Relaxed crystal structures

Sc4SbS3 (R-3m), relaxed in r2SCAN:
{"group": "R-3m", "cell": {"a": 3.782, "c": 37.577}, "sites": [["Sb", "3a", 0, 0, 0], ["S", "3b", 0, 0, 0.5], ["S", "6c", 0, 0, 0.245], ["Sc", "6c", 0, 0, 0.1272], ["Sc", "6c", 0, 0, 0.3834]]}
